Relaxed structures from a DFT study of these cases:
- a single Mo adatom on Rh(111)
- a 2-atom Mo cluster on Rh(111)
- a 3-atom Mo cluster on Rh(111)
- a 4-atom Mo cluster on Rh(111)
- a 5-atom Mo cluster on Rh(111)
- a 6-atom Mo cluster on Rh(111)

They can include metastable forms and reference structures, such as a clean host or a free molecule. Learned potentials proposed many of the starting structures, and made any amorphous part.

A slab (MoRh64), relaxed in PBEsol with the first 32 atoms held:
65
Lattice="10.692 0 0 5.346 9.2596 0 0 0 25.047" pbc="T T F"
Rh 1.336 0.772 1.996
Rh 4.01 0.772 1.996
Rh 6.682 0.772 1.996
Rh 9.356 0.772 1.996
Rh 2.673 3.087 1.996
Rh 5.346 3.087 1.996
Rh 8.019 3.087 1.996
Rh 10.692 3.087 1.996
Rh 4.01 5.401 1.996
Rh 6.682 5.401 1.996
Rh 9.356 5.401 1.996
Rh 12.028 5.401 1.996
Rh 5.346 7.716 1.996
Rh 8.019 7.716 1.996
Rh 10.692 7.716 1.996
Rh 13.365 7.716 1.996
Rh 2.673 1.543 4.178
Rh 5.346 1.543 4.178
Rh 8.019 1.543 4.178
Rh 10.692 1.543 4.178
Rh 4.01 3.858 4.178
Rh 6.682 3.858 4.178
Rh 9.356 3.858 4.178
Rh 12.028 3.858 4.178
Rh 5.346 6.173 4.178
Rh 8.019 6.173 4.178
Rh 10.692 6.173 4.178
Rh 13.365 6.173 4.178
Rh 6.682 8.488 4.178
Rh 9.356 8.488 4.178
Rh 12.028 8.488 4.178
Rh 14.702 8.488 4.178
Rh 2.673 0 6.324
Rh 10.693 0.005 6.32
Rh 4.005 2.319 6.325
Rh 6.69 2.319 6.326
Rh 9.354 2.324 6.324
Rh 12.032 2.324 6.322
Rh 5.346 4.632 6.324
Rh 8.027 4.624 6.324
Rh 10.692 4.63 6.344
Rh 13.359 4.623 6.323
Rh 6.687 6.943 6.32
Rh 9.365 6.943 6.322
Rh 12.02 6.942 6.324
Rh 14.697 6.942 6.32
Rh 10.693 9.253 6.326
Rh 13.367 9.259 6.324
Rh 1.347 0.752 8.48
Rh 4.013 0.773 8.471
Rh 6.684 0.773 8.471
Rh 9.348 0.753 8.48
Rh 2.699 3.072 8.49
Rh 5.349 3.087 8.471
Rh 8.001 3.076 8.491
Rh 4.028 5.403 8.48
Rh 6.662 5.404 8.48
Rh 5.346 7.716 8.462
Rh 8.007 7.735 8.48
Rh 10.693 7.746 8.49
Rh 13.376 7.732 8.48
Rh 10.696 2.956 8.561
Rh 9.244 5.47 8.561
Rh 12.135 5.463 8.562
Mo 10.684 4.625 10.114

A slab (MoRh64, net moment 1.5 μB), relaxed in r2SCAN+rVV10 with the first 32 atoms held:
65
Lattice="10.7147 0 0 5.3573 9.2792 0 0 0 25.1" pbc="T T F"
Rh 1.339 0.774 2
Rh 4.019 0.774 2
Rh 6.696 0.774 2
Rh 9.376 0.774 2
Rh 2.679 3.093 2
Rh 5.357 3.093 2
Rh 8.036 3.093 2
Rh 10.715 3.093 2
Rh 4.019 5.412 2
Rh 6.696 5.412 2
Rh 9.376 5.412 2
Rh 12.054 5.412 2
Rh 5.357 7.732 2
Rh 8.036 7.732 2
Rh 10.715 7.732 2
Rh 13.393 7.732 2
Rh 2.679 1.546 4.187
Rh 5.357 1.546 4.187
Rh 8.036 1.546 4.187
Rh 10.715 1.546 4.187
Rh 4.019 3.866 4.187
Rh 6.696 3.866 4.187
Rh 9.376 3.866 4.187
Rh 12.054 3.866 4.187
Rh 5.357 6.186 4.187
Rh 8.036 6.186 4.187
Rh 10.715 6.186 4.187
Rh 13.393 6.186 4.187
Rh 6.696 8.506 4.187
Rh 9.376 8.506 4.187
Rh 12.054 8.506 4.187
Rh 14.733 8.506 4.187
Rh 10.714 0.005 6.337
Rh 4.012 2.323 6.344
Rh 6.701 2.322 6.344
Rh 9.371 2.328 6.336
Rh 12.057 2.329 6.337
Rh 5.357 4.641 6.345
Rh 8.042 4.631 6.336
Rh 13.387 4.632 6.336
Rh 6.701 6.956 6.337
Rh 9.384 6.957 6.337
Rh 12.045 6.958 6.337
Rh 14.728 6.957 6.337
Rh 8.034 9.278 6.345
Rh 10.714 9.272 6.344
Rh 13.395 9.278 6.345
Rh 10.715 4.639 6.353
Rh 1.348 0.755 8.508
Rh 4.017 0.772 8.502
Rh 6.696 0.772 8.502
Rh 9.366 0.755 8.508
Rh 2.7 3.08 8.51
Rh 5.356 3.093 8.502
Rh 8.012 3.079 8.511
Rh 4.037 5.414 8.508
Rh 6.676 5.414 8.508
Rh 5.357 7.732 8.493
Rh 8.025 7.749 8.508
Rh 13.404 7.749 8.508
Rh 10.714 7.758 8.51
Rh 10.713 2.967 8.591
Rh 9.265 5.475 8.591
Rh 12.163 5.476 8.591
Mo 10.713 4.639 10.137

A slab (MoRh64), relaxed in RPBE with the first 32 atoms held:
65
Lattice="10.9002 0 0 5.4501 9.4399 0 0 0 25.5347" pbc="T T F"
Rh 1.362 0.787 2.035
Rh 4.088 0.787 2.035
Rh 6.812 0.787 2.035
Rh 9.538 0.787 2.035
Rh 2.725 3.147 2.035
Rh 5.45 3.147 2.035
Rh 8.175 3.147 2.035
Rh 10.9 3.147 2.035
Rh 4.088 5.506 2.035
Rh 6.812 5.506 2.035
Rh 9.538 5.506 2.035
Rh 12.262 5.506 2.035
Rh 5.45 7.866 2.035
Rh 8.175 7.866 2.035
Rh 10.9 7.866 2.035
Rh 13.625 7.866 2.035
Rh 2.725 1.573 4.259
Rh 5.45 1.573 4.259
Rh 8.175 1.573 4.259
Rh 10.9 1.573 4.259
Rh 4.088 3.933 4.259
Rh 6.812 3.933 4.259
Rh 9.538 3.933 4.259
Rh 12.262 3.933 4.259
Rh 5.45 6.293 4.259
Rh 8.175 6.293 4.259
Rh 10.9 6.293 4.259
Rh 13.625 6.293 4.259
Rh 6.812 8.653 4.259
Rh 9.538 8.653 4.259
Rh 12.262 8.653 4.259
Rh 14.988 8.653 4.259
Rh 10.9 0.006 6.438
Rh 4.08 2.364 6.442
Rh 6.819 2.363 6.442
Rh 9.536 2.37 6.44
Rh 12.264 2.37 6.441
Rh 5.45 4.721 6.442
Rh 8.183 4.713 6.44
Rh 13.617 4.714 6.441
Rh 6.817 7.077 6.437
Rh 9.547 7.076 6.441
Rh 12.254 7.076 6.441
Rh 14.983 7.077 6.437
Rh 8.173 9.438 6.442
Rh 10.9 9.431 6.442
Rh 13.627 9.439 6.442
Rh 10.9 4.72 6.461
Rh 1.371 0.768 8.642
Rh 4.087 0.786 8.631
Rh 6.811 0.786 8.631
Rh 9.528 0.767 8.642
Rh 2.751 3.132 8.649
Rh 5.449 3.145 8.631
Rh 8.148 3.131 8.649
Rh 4.108 5.508 8.642
Rh 6.791 5.508 8.642
Rh 5.45 7.866 8.622
Rh 8.163 7.883 8.642
Rh 10.9 7.896 8.648
Rh 13.637 7.883 8.642
Rh 10.899 3.015 8.741
Rh 9.422 5.571 8.741
Rh 12.378 5.573 8.742
Mo 10.899 4.72 10.293

A slab (Mo2Rh64), relaxed in PBEsol with the first 32 atoms held:
66
Lattice="10.692 0 0 5.346 9.2596 0 0 0 25.047" pbc="T T F"
Rh 1.336 0.772 1.996
Rh 4.01 0.772 1.996
Rh 6.682 0.772 1.996
Rh 9.356 0.772 1.996
Rh 2.673 3.087 1.996
Rh 5.346 3.087 1.996
Rh 8.019 3.087 1.996
Rh 10.692 3.087 1.996
Rh 4.01 5.401 1.996
Rh 6.682 5.401 1.996
Rh 9.356 5.401 1.996
Rh 12.028 5.401 1.996
Rh 5.346 7.716 1.996
Rh 8.019 7.716 1.996
Rh 10.692 7.716 1.996
Rh 13.365 7.716 1.996
Rh 2.673 1.543 4.178
Rh 5.346 1.543 4.178
Rh 8.019 1.543 4.178
Rh 10.692 1.543 4.178
Rh 4.01 3.858 4.178
Rh 6.682 3.858 4.178
Rh 9.356 3.858 4.178
Rh 12.028 3.858 4.178
Rh 5.346 6.173 4.178
Rh 8.019 6.173 4.178
Rh 10.692 6.173 4.178
Rh 13.365 6.173 4.178
Rh 6.682 8.488 4.178
Rh 9.356 8.488 4.178
Rh 12.028 8.488 4.178
Rh 14.702 8.488 4.178
Rh 0.008 0.008 6.331
Rh 2.674 0.01 6.323
Rh 5.34 0.008 6.331
Rh 8.02 0.007 6.327
Rh 1.341 2.309 6.32
Rh 4.006 2.309 6.32
Rh 6.676 2.313 6.333
Rh 9.364 2.313 6.334
Rh 2.674 4.632 6.315
Rh 5.342 4.622 6.328
Rh 8.02 4.628 6.32
Rh 10.697 4.622 6.327
Rh 4.015 6.944 6.328
Rh 6.684 6.948 6.326
Rh 9.356 6.948 6.326
Rh 12.025 6.944 6.328
Rh 6.7 0.77 8.485
Rh 9.341 0.771 8.485
Rh 5.38 3.103 8.53
Rh 8.02 3.09 8.478
Rh 10.659 3.104 8.531
Rh 2.673 3.181 8.474
Rh 4.013 5.428 8.481
Rh 6.679 5.393 8.471
Rh 9.361 5.393 8.472
Rh 12.026 5.429 8.48
Rh 5.342 7.712 8.48
Rh 8.02 7.673 8.478
Rh 10.699 7.712 8.48
Rh 13.367 7.727 8.471
Rh 1.345 0.684 8.587
Rh 4.003 0.684 8.588
Mo 1.548 2.123 10.416
Mo 3.799 2.125 10.415

A slab (Mo2Rh64, net moment 1.4 μB), relaxed in r2SCAN+rVV10 with the first 32 atoms held:
66
Lattice="10.7147 0 0 5.3573 9.2792 0 0 0 25.1" pbc="T T F"
Rh 1.339 0.774 2
Rh 4.019 0.774 2
Rh 6.696 0.774 2
Rh 9.376 0.774 2
Rh 2.679 3.093 2
Rh 5.357 3.093 2
Rh 8.036 3.093 2
Rh 10.715 3.093 2
Rh 4.019 5.412 2
Rh 6.696 5.412 2
Rh 9.376 5.412 2
Rh 12.054 5.412 2
Rh 5.357 7.732 2
Rh 8.036 7.732 2
Rh 10.715 7.732 2
Rh 13.393 7.732 2
Rh 2.679 1.546 4.187
Rh 5.357 1.546 4.187
Rh 8.036 1.546 4.187
Rh 10.715 1.546 4.187
Rh 4.019 3.866 4.187
Rh 6.696 3.866 4.187
Rh 9.376 3.866 4.187
Rh 12.054 3.866 4.187
Rh 5.357 6.186 4.187
Rh 8.036 6.186 4.187
Rh 10.715 6.186 4.187
Rh 13.393 6.186 4.187
Rh 6.696 8.506 4.187
Rh 9.376 8.506 4.187
Rh 12.054 8.506 4.187
Rh 14.733 8.506 4.187
Rh 0.005 0.007 6.345
Rh 2.679 0.011 6.335
Rh 5.353 0.007 6.345
Rh 8.036 0.007 6.348
Rh 1.341 2.313 6.331
Rh 4.016 2.313 6.331
Rh 6.69 2.317 6.349
Rh 9.382 2.317 6.349
Rh 5.352 4.632 6.342
Rh 8.036 4.637 6.338
Rh 10.72 4.632 6.342
Rh 13.393 4.643 6.33
Rh 4.022 6.959 6.348
Rh 6.698 6.963 6.346
Rh 9.374 6.963 6.346
Rh 12.049 6.959 6.348
Rh 6.71 0.774 8.51
Rh 9.362 0.774 8.51
Rh 8.036 3.094 8.505
Rh 2.679 3.179 8.488
Rh 4.018 5.436 8.507
Rh 6.69 5.404 8.5
Rh 9.382 5.404 8.5
Rh 12.054 5.436 8.507
Rh 5.352 7.728 8.509
Rh 8.036 7.691 8.507
Rh 10.72 7.728 8.509
Rh 13.393 7.742 8.505
Rh 1.348 0.688 8.611
Rh 4.009 0.688 8.61
Rh 5.395 3.115 8.562
Rh 10.677 3.114 8.562
Mo 1.555 2.124 10.442
Mo 3.803 2.123 10.442

A slab (Mo2Rh64), relaxed in RPBE with the first 32 atoms held:
66
Lattice="10.9002 0 0 5.4501 9.4399 0 0 0 25.5347" pbc="T T F"
Rh 1.362 0.787 2.035
Rh 4.088 0.787 2.035
Rh 6.812 0.787 2.035
Rh 9.538 0.787 2.035
Rh 2.725 3.147 2.035
Rh 5.45 3.147 2.035
Rh 8.175 3.147 2.035
Rh 10.9 3.147 2.035
Rh 4.088 5.506 2.035
Rh 6.812 5.506 2.035
Rh 9.538 5.506 2.035
Rh 12.262 5.506 2.035
Rh 5.45 7.866 2.035
Rh 8.175 7.866 2.035
Rh 10.9 7.866 2.035
Rh 13.625 7.866 2.035
Rh 2.725 1.573 4.259
Rh 5.45 1.573 4.259
Rh 8.175 1.573 4.259
Rh 10.9 1.573 4.259
Rh 4.088 3.933 4.259
Rh 6.812 3.933 4.259
Rh 9.538 3.933 4.259
Rh 12.262 3.933 4.259
Rh 5.45 6.293 4.259
Rh 8.175 6.293 4.259
Rh 10.9 6.293 4.259
Rh 13.625 6.293 4.259
Rh 6.812 8.653 4.259
Rh 9.538 8.653 4.259
Rh 12.262 8.653 4.259
Rh 14.988 8.653 4.259
Rh 0.009 0.009 6.448
Rh 2.725 0.01 6.436
Rh 5.441 0.009 6.448
Rh 8.175 0.007 6.445
Rh 1.368 2.354 6.436
Rh 4.082 2.354 6.436
Rh 9.546 2.357 6.45
Rh 2.725 4.718 6.434
Rh 5.445 4.711 6.444
Rh 8.175 4.717 6.437
Rh 10.905 4.711 6.444
Rh 4.092 7.079 6.446
Rh 6.814 7.084 6.444
Rh 9.537 7.084 6.444
Rh 12.258 7.079 6.446
Rh 6.804 2.357 6.45
Rh 6.829 0.786 8.643
Rh 9.521 0.785 8.643
Rh 8.176 3.148 8.637
Rh 4.09 5.533 8.64
Rh 6.807 5.494 8.631
Rh 9.544 5.494 8.631
Rh 12.261 5.533 8.64
Rh 8.175 7.817 8.638
Rh 5.446 7.863 8.64
Rh 10.905 7.863 8.64
Rh 13.625 7.879 8.631
Rh 2.727 3.242 8.651
Rh 5.485 3.166 8.694
Rh 10.867 3.165 8.693
Rh 1.374 0.7 8.765
Rh 4.076 0.7 8.766
Mo 1.598 2.143 10.624
Mo 3.852 2.141 10.625

A slab (Mo3Rh64), relaxed in PBEsol with the first 32 atoms held:
67
Lattice="10.692 0 0 5.346 9.2596 0 0 0 25.047" pbc="T T F"
Rh 1.336 0.772 1.996
Rh 4.01 0.772 1.996
Rh 6.682 0.772 1.996
Rh 9.356 0.772 1.996
Rh 2.673 3.087 1.996
Rh 5.346 3.087 1.996
Rh 8.019 3.087 1.996
Rh 10.692 3.087 1.996
Rh 4.01 5.401 1.996
Rh 6.682 5.401 1.996
Rh 9.356 5.401 1.996
Rh 12.028 5.401 1.996
Rh 5.346 7.716 1.996
Rh 8.019 7.716 1.996
Rh 10.692 7.716 1.996
Rh 13.365 7.716 1.996
Rh 2.673 1.543 4.178
Rh 5.346 1.543 4.178
Rh 8.019 1.543 4.178
Rh 10.692 1.543 4.178
Rh 4.01 3.858 4.178
Rh 6.682 3.858 4.178
Rh 9.356 3.858 4.178
Rh 12.028 3.858 4.178
Rh 5.346 6.173 4.178
Rh 8.019 6.173 4.178
Rh 10.692 6.173 4.178
Rh 13.365 6.173 4.178
Rh 6.682 8.488 4.178
Rh 9.356 8.488 4.178
Rh 12.028 8.488 4.178
Rh 14.702 8.488 4.178
Rh 0.015 0.009 6.341
Rh 2.674 0.007 6.308
Rh 5.332 0.009 6.34
Rh 8.02 0.007 6.327
Rh 1.343 2.312 6.307
Rh 4.005 2.312 6.308
Rh 6.677 2.312 6.33
Rh 9.363 2.313 6.331
Rh 2.674 4.613 6.34
Rh 5.341 4.626 6.33
Rh 8.02 4.63 6.322
Rh 10.698 4.627 6.33
Rh 4.016 6.941 6.327
Rh 12.024 6.942 6.328
Rh 6.684 6.952 6.331
Rh 9.356 6.952 6.33
Rh 1.3 0.75 8.539
Rh 4.05 0.748 8.54
Rh 6.701 0.767 8.489
Rh 9.34 0.768 8.49
Rh 2.673 3.134 8.54
Rh 5.389 3.111 8.527
Rh 8.019 3.088 8.478
Rh 10.649 3.112 8.527
Rh 4.015 5.419 8.489
Rh 6.684 5.401 8.478
Rh 9.355 5.401 8.479
Rh 12.025 5.42 8.49
Rh 5.335 7.705 8.49
Rh 8.02 7.666 8.527
Rh 10.706 7.704 8.49
Rh 13.367 7.717 8.471
Mo 2.673 0.143 10.517
Mo 1.461 2.243 10.517
Mo 3.886 2.243 10.516

A slab (Mo3Rh64, net moment 1.8 μB), relaxed in r2SCAN+rVV10 with the first 32 atoms held:
67
Lattice="10.7147 0 0 5.3573 9.2792 0 0 0 25.1" pbc="T T F"
Rh 1.339 0.774 2
Rh 4.019 0.774 2
Rh 6.696 0.774 2
Rh 9.376 0.774 2
Rh 2.679 3.093 2
Rh 5.357 3.093 2
Rh 8.036 3.093 2
Rh 10.715 3.093 2
Rh 4.019 5.412 2
Rh 6.696 5.412 2
Rh 9.376 5.412 2
Rh 12.054 5.412 2
Rh 5.357 7.732 2
Rh 8.036 7.732 2
Rh 10.715 7.732 2
Rh 13.393 7.732 2
Rh 2.679 1.546 4.187
Rh 5.357 1.546 4.187
Rh 8.036 1.546 4.187
Rh 10.715 1.546 4.187
Rh 4.019 3.866 4.187
Rh 6.696 3.866 4.187
Rh 9.376 3.866 4.187
Rh 12.054 3.866 4.187
Rh 5.357 6.186 4.187
Rh 8.036 6.186 4.187
Rh 10.715 6.186 4.187
Rh 13.393 6.186 4.187
Rh 6.696 8.506 4.187
Rh 9.376 8.506 4.187
Rh 12.054 8.506 4.187
Rh 14.733 8.506 4.187
Rh 2.68 0.007 6.326
Rh 8.037 0.007 6.345
Rh 1.346 2.317 6.325
Rh 4.013 2.317 6.326
Rh 6.691 2.317 6.348
Rh 9.382 2.317 6.349
Rh 5.353 4.636 6.348
Rh 8.037 4.64 6.34
Rh 10.721 4.636 6.348
Rh 4.025 6.956 6.345
Rh 6.698 6.966 6.349
Rh 9.376 6.966 6.348
Rh 12.049 6.957 6.346
Rh 0.015 0.009 6.36
Rh 5.344 0.009 6.359
Rh 2.679 4.623 6.358
Rh 6.715 0.769 8.518
Rh 9.36 0.769 8.518
Rh 8.036 3.095 8.506
Rh 4.023 5.43 8.517
Rh 6.699 5.412 8.506
Rh 9.375 5.412 8.507
Rh 12.05 5.431 8.518
Rh 5.346 7.721 8.518
Rh 10.729 7.72 8.518
Rh 13.395 7.733 8.499
Rh 4.059 0.749 8.568
Rh 1.302 0.751 8.567
Rh 2.678 3.14 8.568
Rh 5.4 3.118 8.555
Rh 10.672 3.119 8.555
Rh 8.037 7.682 8.555
Mo 2.679 0.144 10.55
Mo 1.464 2.248 10.549
Mo 3.894 2.248 10.548

A slab (Mo3Rh64), relaxed in RPBE with the first 32 atoms held:
67
Lattice="10.9002 0 0 5.4501 9.4399 0 0 0 25.5347" pbc="T T F"
Rh 1.362 0.787 2.035
Rh 4.088 0.787 2.035
Rh 6.812 0.787 2.035
Rh 9.538 0.787 2.035
Rh 2.725 3.147 2.035
Rh 5.45 3.147 2.035
Rh 8.175 3.147 2.035
Rh 10.9 3.147 2.035
Rh 4.088 5.506 2.035
Rh 6.812 5.506 2.035
Rh 9.538 5.506 2.035
Rh 12.262 5.506 2.035
Rh 5.45 7.866 2.035
Rh 8.175 7.866 2.035
Rh 10.9 7.866 2.035
Rh 13.625 7.866 2.035
Rh 2.725 1.573 4.259
Rh 5.45 1.573 4.259
Rh 8.175 1.573 4.259
Rh 10.9 1.573 4.259
Rh 4.088 3.933 4.259
Rh 6.812 3.933 4.259
Rh 9.538 3.933 4.259
Rh 12.262 3.933 4.259
Rh 5.45 6.293 4.259
Rh 8.175 6.293 4.259
Rh 10.9 6.293 4.259
Rh 13.625 6.293 4.259
Rh 6.812 8.653 4.259
Rh 9.538 8.653 4.259
Rh 12.262 8.653 4.259
Rh 14.988 8.653 4.259
Rh 2.725 0.007 6.425
Rh 8.175 0.007 6.445
Rh 1.369 2.356 6.425
Rh 4.082 2.356 6.425
Rh 6.806 2.357 6.447
Rh 9.544 2.357 6.447
Rh 5.444 4.715 6.447
Rh 8.175 4.72 6.439
Rh 10.906 4.715 6.447
Rh 4.094 7.076 6.445
Rh 6.813 7.087 6.447
Rh 9.537 7.087 6.447
Rh 12.257 7.076 6.445
Rh 0.018 0.01 6.461
Rh 5.432 0.01 6.461
Rh 2.725 4.699 6.461
Rh 6.83 0.782 8.649
Rh 9.52 0.782 8.649
Rh 8.175 3.148 8.638
Rh 4.092 5.524 8.649
Rh 6.814 5.506 8.638
Rh 9.536 5.506 8.638
Rh 12.258 5.524 8.649
Rh 5.437 7.854 8.649
Rh 10.913 7.854 8.649
Rh 13.625 7.866 8.631
Rh 1.323 0.764 8.712
Rh 4.127 0.764 8.713
Rh 2.725 3.192 8.712
Rh 5.495 3.172 8.697
Rh 10.855 3.172 8.697
Rh 8.175 7.814 8.697
Mo 2.725 0.162 10.72
Mo 1.502 2.279 10.72
Mo 3.947 2.279 10.72

A slab (Mo4Rh64), relaxed in PBEsol with the first 32 atoms held:
68
Lattice="10.692 0 0 5.346 9.2596 0 0 0 25.047" pbc="T T F"
Rh 1.336 0.772 1.996
Rh 4.01 0.772 1.996
Rh 6.682 0.772 1.996
Rh 9.356 0.772 1.996
Rh 2.673 3.087 1.996
Rh 5.346 3.087 1.996
Rh 8.019 3.087 1.996
Rh 10.692 3.087 1.996
Rh 4.01 5.401 1.996
Rh 6.682 5.401 1.996
Rh 9.356 5.401 1.996
Rh 12.028 5.401 1.996
Rh 5.346 7.716 1.996
Rh 8.019 7.716 1.996
Rh 10.692 7.716 1.996
Rh 13.365 7.716 1.996
Rh 2.673 1.543 4.178
Rh 5.346 1.543 4.178
Rh 8.019 1.543 4.178
Rh 10.692 1.543 4.178
Rh 4.01 3.858 4.178
Rh 6.682 3.858 4.178
Rh 9.356 3.858 4.178
Rh 12.028 3.858 4.178
Rh 5.346 6.173 4.178
Rh 8.019 6.173 4.178
Rh 10.692 6.173 4.178
Rh 13.365 6.173 4.178
Rh 6.682 8.488 4.178
Rh 9.356 8.488 4.178
Rh 12.028 8.488 4.178
Rh 14.702 8.488 4.178
Rh 2.674 0.004 6.327
Rh 5.351 0.003 6.335
Rh 8.029 0.004 6.345
Rh 10.683 0.007 6.329
Rh 1.337 2.31 6.304
Rh 4.012 2.324 6.337
Rh 6.692 2.321 6.345
Rh 9.354 2.314 6.315
Rh 5.34 4.628 6.337
Rh 8.021 4.619 6.328
Rh 10.689 4.633 6.304
Rh 13.361 4.627 6.319
Rh 6.681 6.944 6.328
Rh 9.36 6.944 6.327
Rh 12.038 6.942 6.337
Rh 14.697 6.94 6.337
Rh 10.715 3.1 8.421
Rh 1.349 0.691 8.53
Rh 4.026 0.765 8.488
Rh 6.682 0.771 8.497
Rh 2.716 3.046 8.53
Rh 5.364 3.085 8.497
Rh 6.664 5.404 8.483
Rh 9.292 5.453 8.529
Rh 12.015 5.459 8.529
Rh 5.339 7.699 8.483
Rh 8.02 7.717 8.485
Rh 10.695 7.734 8.488
Rh 13.373 7.733 8.497
Rh 9.374 0.744 8.579
Rh 8.004 3.116 8.577
Rh 4.003 5.398 8.562
Mo 11.936 2.233 10.517
Mo 9.483 2.389 10.488
Mo 13.017 4.429 10.547
Mo 10.577 4.593 10.516

A slab (Mo4Rh64), relaxed in PBEsol with the first 32 atoms held:
68
Lattice="10.692 0 0 5.346 9.2596 0 0 0 25.047" pbc="T T F"
Rh 1.336 0.772 1.996
Rh 4.01 0.772 1.996
Rh 6.682 0.772 1.996
Rh 9.356 0.772 1.996
Rh 2.673 3.087 1.996
Rh 5.346 3.087 1.996
Rh 8.019 3.087 1.996
Rh 10.692 3.087 1.996
Rh 4.01 5.401 1.996
Rh 6.682 5.401 1.996
Rh 9.356 5.401 1.996
Rh 12.028 5.401 1.996
Rh 5.346 7.716 1.996
Rh 8.019 7.716 1.996
Rh 10.692 7.716 1.996
Rh 13.365 7.716 1.996
Rh 2.673 1.543 4.178
Rh 5.346 1.543 4.178
Rh 8.019 1.543 4.178
Rh 10.692 1.543 4.178
Rh 4.01 3.858 4.178
Rh 6.682 3.858 4.178
Rh 9.356 3.858 4.178
Rh 12.028 3.858 4.178
Rh 5.346 6.173 4.178
Rh 8.019 6.173 4.178
Rh 10.692 6.173 4.178
Rh 13.365 6.173 4.178
Rh 6.682 8.488 4.178
Rh 9.356 8.488 4.178
Rh 12.028 8.488 4.178
Rh 14.702 8.488 4.178
Rh 2.673 0.009 6.323
Rh 8.019 0.004 6.331
Rh 1.344 2.31 6.324
Rh 4.002 2.311 6.323
Rh 6.682 2.307 6.317
Rh 9.356 2.307 6.317
Rh 5.339 4.633 6.317
Rh 8.019 4.63 6.317
Rh 10.699 4.633 6.317
Rh 4.013 6.943 6.331
Rh 6.677 6.949 6.317
Rh 9.362 6.949 6.317
Rh 12.025 6.943 6.331
Rh 0.02 0.011 6.355
Rh 5.327 0.011 6.355
Rh 2.673 4.608 6.354
Rh 6.707 0.771 8.501
Rh 9.332 0.771 8.502
Rh 5.44 3.141 8.505
Rh 8.019 3.086 8.475
Rh 10.598 3.141 8.504
Rh 4.021 5.423 8.501
Rh 6.682 5.402 8.475
Rh 9.357 5.402 8.476
Rh 12.017 5.422 8.501
Rh 8.019 7.608 8.504
Rh 5.334 7.696 8.501
Rh 10.704 7.696 8.502
Rh 13.365 7.716 8.473
Rh 1.273 0.734 8.578
Rh 4.075 0.735 8.576
Rh 2.674 3.161 8.576
Mo 4.087 2.359 10.401
Mo 11.953 2.36 10.401
Mo 8.021 9.172 10.402
Mo 2.67 1.542 12.147

A slab (Mo4Rh64), relaxed in PBEsol with the first 32 atoms held:
68
Lattice="10.692 0 0 5.346 9.2596 0 0 0 25.047" pbc="T T F"
Rh 1.336 0.772 1.996
Rh 4.01 0.772 1.996
Rh 6.682 0.772 1.996
Rh 9.356 0.772 1.996
Rh 2.673 3.087 1.996
Rh 5.346 3.087 1.996
Rh 8.019 3.087 1.996
Rh 10.692 3.087 1.996
Rh 4.01 5.401 1.996
Rh 6.682 5.401 1.996
Rh 9.356 5.401 1.996
Rh 12.028 5.401 1.996
Rh 5.346 7.716 1.996
Rh 8.019 7.716 1.996
Rh 10.692 7.716 1.996
Rh 13.365 7.716 1.996
Rh 2.673 1.543 4.178
Rh 5.346 1.543 4.178
Rh 8.019 1.543 4.178
Rh 10.692 1.543 4.178
Rh 4.01 3.858 4.178
Rh 6.682 3.858 4.178
Rh 9.356 3.858 4.178
Rh 12.028 3.858 4.178
Rh 5.346 6.173 4.178
Rh 8.019 6.173 4.178
Rh 10.692 6.173 4.178
Rh 13.365 6.173 4.178
Rh 6.682 8.488 4.178
Rh 9.356 8.488 4.178
Rh 12.028 8.488 4.178
Rh 14.702 8.488 4.178
Rh 4.011 2.316 6.33
Rh 6.694 2.316 6.33
Rh 9.358 2.313 6.326
Rh 12.019 2.317 6.339
Rh 5.345 4.635 6.334
Rh 8.017 4.625 6.344
Rh 10.694 4.619 6.343
Rh 13.364 4.635 6.336
Rh 6.67 6.947 6.343
Rh 9.357 6.944 6.342
Rh 12.026 6.941 6.331
Rh 14.691 6.948 6.344
Rh 13.37 9.24 6.343
Rh 8.014 9.254 6.333
Rh 10.696 9.255 6.331
Rh 16.034 9.257 6.305
Rh 1.403 0.801 8.533
Rh 4.008 0.769 8.483
Rh 6.598 0.821 8.54
Rh 9.345 0.786 8.486
Rh 2.682 3.105 8.482
Rh 5.347 3.097 8.486
Rh 8.014 3.104 8.52
Rh 10.701 3.099 8.542
Rh 6.696 5.387 8.492
Rh 9.369 5.406 8.487
Rh 12.039 5.394 8.498
Rh 5.404 7.693 8.544
Rh 8.029 7.704 8.505
Rh 10.7 7.725 8.509
Mo 13.306 7.677 8.516
Rh 4.021 5.393 8.556
Mo 0.066 0.044 10.455
Mo 7.97 0.041 10.452
Mo 14.665 7.249 10.56
Rh 9.475 2.058 10.669
